Relaxed surfaces of CoN (F-43m)

Miller indices refer to the conventional cell with roughly a = 4.2 Å. A slab's termination, or an adsorbate's site, needn't be the most stable one. Unless it was free, the lattice is the bulk crystal's, which may come from another functional.

A (111) slab (4 Co and 4 N atoms), relaxed in RPBE with the first 4 atoms held:
8
Lattice="3.0258 0 0 -1.5129 2.6204 0 0 0 22.0494" pbc="T T F"
N 1.513 0.873 5.852
Co 0 0 6.365
N 0 0 8.231
Co 0 1.747 8.848
N 0 1.747 10.695
Co 1.513 0.873 11.355
N 1.513 0.873 13.251
Co 0 0 13.695

A (111) slab with O added as an adsorbate (16 Co, 16 N and 1 O atoms), relaxed in RPBE with the first 16 atoms held:
33
Lattice="6.0516 0 0 -3.0258 5.2409 0 0 0 22.0494" pbc="T T F"
N 1.513 0.873 5.852
N 4.539 0.873 5.852
N 0 3.494 5.852
N 3.026 3.494 5.852
Co 0 0 6.365
Co 3.026 0 6.365
Co -1.513 2.62 6.365
Co 1.513 2.62 6.365
N 0 0 8.231
N 3.026 0 8.231
N -1.513 2.62 8.231
N 1.513 2.62 8.231
Co 0 1.747 8.848
Co 3.026 1.747 8.848
Co -1.513 4.367 8.848
Co 1.513 4.367 8.848
N -0.057 1.714 10.693
N 3.083 1.714 10.692
N -1.513 4.367 10.706
N 1.513 4.433 10.692
Co 1.513 0.9 11.267
Co 0.023 3.481 11.267
Co 3.002 3.48 11.266
Co 4.539 0.873 11.486
N 1.513 0.896 13.13
N 0.02 3.482 13.13
N 3.006 3.482 13.129
N 4.538 0.873 13.408
Co 1.513 2.62 13.583
Co -1.514 2.703 13.802
Co -2.955 5.199 13.802
Co -0.072 5.199 13.802
O -1.513 4.367 14.85
